Relaxed structures from a DFT study of Al in place of Hf at the 180° domain wall on (010) in polar orthorhombic (Pca21) HfO2

They can include metastable forms and reference structures, such as a clean host or a free molecule. Learned potentials proposed many of the starting structures, and made any amorphous part.

The defect with the wall at one place (AlHf55O112, charge -1), relaxed in r2SCAN+rVV10:
168
Lattice="5.013 5.2835 0 -5.013 5.2835 0 0.0002 0.0002 35.412" pbc="T T T"
O -1.213 1.381 0.216
O -3.72 6.545 0.217
O 1.292 6.545 0.217
O -1.213 6.665 0.216
Hf 0.078 2.825 1.165
Hf -2.429 5.105 1.166
Hf 2.584 5.105 1.166
Hf 0.078 8.108 1.165
O -3.078 3.327 2.145
O 1.935 3.327 2.145
O -0.57 4.606 2.145
O -0.57 9.889 2.145
O -0.556 1.962 2.899
O -3.061 5.973 2.9
O 1.952 5.973 2.9
O -0.556 7.245 2.899
Hf 0.117 0.179 3.878
Hf 0.117 5.463 3.878
Hf -2.389 7.759 3.879
Hf 2.624 7.759 3.879
O -1.133 3.871 4.862
O -3.639 4.07 4.862
O 1.374 4.07 4.862
O -1.133 9.155 4.862
O -1.139 1.229 5.25
O -1.139 6.513 5.25
O -3.646 6.712 5.25
O 1.367 6.713 5.25
Hf 0.121 2.823 6.248
Hf -2.386 5.122 6.25
Hf 0.121 8.107 6.249
Hf 2.627 5.122 6.25
O -3.077 3.352 7.237
O 1.936 3.351 7.236
O -0.569 4.596 7.235
O -0.569 9.879 7.237
O -0.571 1.95 7.943
O -3.076 6 7.944
O 1.935 6 7.943
O -0.571 7.233 7.944
Hf 0.13 0.181 8.959
Hf 0.129 5.465 8.957
Hf -2.377 7.772 8.959
Hf 2.637 7.772 8.959
O -1.111 3.869 9.936
O -3.618 4.087 9.939
O 1.395 4.088 9.935
O -1.111 9.152 9.938
O -1.129 1.228 10.312
O -1.128 6.515 10.313
O -3.636 6.728 10.312
O 1.377 6.727 10.312
Hf 0.138 2.832 11.338
Hf -2.365 5.13 11.337
Hf 2.639 5.13 11.334
Hf 0.137 8.111 11.334
O -3.069 3.363 12.312
O 1.949 3.358 12.312
O -0.552 4.609 12.307
O -0.568 9.879 12.318
O -0.575 1.949 13.006
O -3.075 6.019 13.007
O 1.937 6.014 13.008
O -0.566 7.241 13.018
Hf 0.14 0.192 14.029
Hf -2.358 7.785 14.048
Hf 2.63 7.774 14.044
Hf 0.145 5.471 14.056
O -1.096 3.865 14.989
O -3.609 4.104 15.003
O 1.425 4.101 15.011
O -1.084 9.153 15.058
O -1.126 1.227 15.378
O 1.376 1.453 15.366
O -1.134 6.51 15.387
O 1.369 6.742 15.383
Hf 0.133 2.818 16.398
Hf -2.378 5.13 16.398
Hf 2.697 5.119 16.449
Hf 0.149 8.138 16.464
O -3.024 3.315 17.34
O 1.939 3.348 17.359
O -0.588 4.571 17.371
O -0.539 9.897 17.519
O -0.541 1.906 18.071
O -3.129 5.968 18.059
O 1.857 5.984 18.052
O -0.618 7.21 18.079
Al 0.262 0.314 18.963
Hf 0.07 5.443 19.08
Hf -2.432 7.74 19.077
Hf 2.64 7.685 19.051
O 1.276 4.063 20.043
O -3.841 4.159 19.992
O -1.241 3.817 20.061
O -1.317 8.967 20.218
O 3.895 6.375 20.324
O 1.325 1.428 20.404
O -1.172 6.422 20.436
O 1.358 6.707 20.432
Hf 0.062 2.787 21.399
Hf -2.511 5.095 21.358
Hf 2.629 5.085 21.371
Hf 0.072 8.087 21.388
O -3.111 3.323 22.371
O 1.844 3.321 22.423
O -0.638 4.567 22.395
O -0.608 9.854 22.438
O -0.636 1.927 23.128
O -3.132 5.959 23.137
O 1.897 5.95 23.14
O -0.614 7.229 23.149
Hf 0.048 0.167 24.114
Hf 0.048 5.439 24.068
Hf -2.458 7.732 24.092
Hf 2.547 7.725 24.087
O 1.276 3.898 25.09
O -1.231 3.994 25.078
O 3.78 4.002 25.093
O 1.275 9.181 25.074
O -1.198 6.521 25.513
O 3.81 6.535 25.513
O -3.704 6.657 25.516
O 1.307 6.656 25.514
Hf 0.017 2.812 26.441
Hf -2.484 5.09 26.439
Hf 2.518 5.095 26.442
Hf 0.015 8.087 26.438
O -1.834 3.317 27.446
O -4.341 4.588 27.439
O 0.67 4.589 27.448
O -1.836 8.599 27.448
O 0.654 1.954 28.204
O -1.852 5.952 28.203
O 3.161 5.953 28.203
O 0.655 7.238 28.203
Hf -0.006 0.168 29.15
Hf -0.008 5.453 29.156
Hf -2.514 7.74 29.155
Hf 2.5 7.74 29.155
O 1.26 3.865 30.157
O -1.247 4.046 30.157
O 3.767 4.047 30.157
O 1.261 9.149 30.155
O -1.26 1.408 30.557
O -3.767 6.503 30.557
O 1.247 6.505 30.558
O -1.26 6.691 30.558
Hf 0 2.81 31.52
Hf -2.506 5.105 31.521
Hf 2.508 5.105 31.521
Hf 0 8.095 31.52
O -1.837 3.323 32.509
O -4.344 4.594 32.509
O 0.669 4.595 32.509
O -1.836 8.607 32.51
O 0.679 1.961 33.268
O -1.829 5.959 33.268
O 3.184 5.959 33.268
O 0.678 7.244 33.268
Hf 0.033 0.181 34.234
Hf 0.033 5.464 34.233
Hf -2.474 7.743 34.235
Hf 2.539 7.743 34.235
O -1.185 3.905 35.195
O -3.69 4.022 35.193
O 1.323 4.022 35.193
O -1.184 9.188 35.195
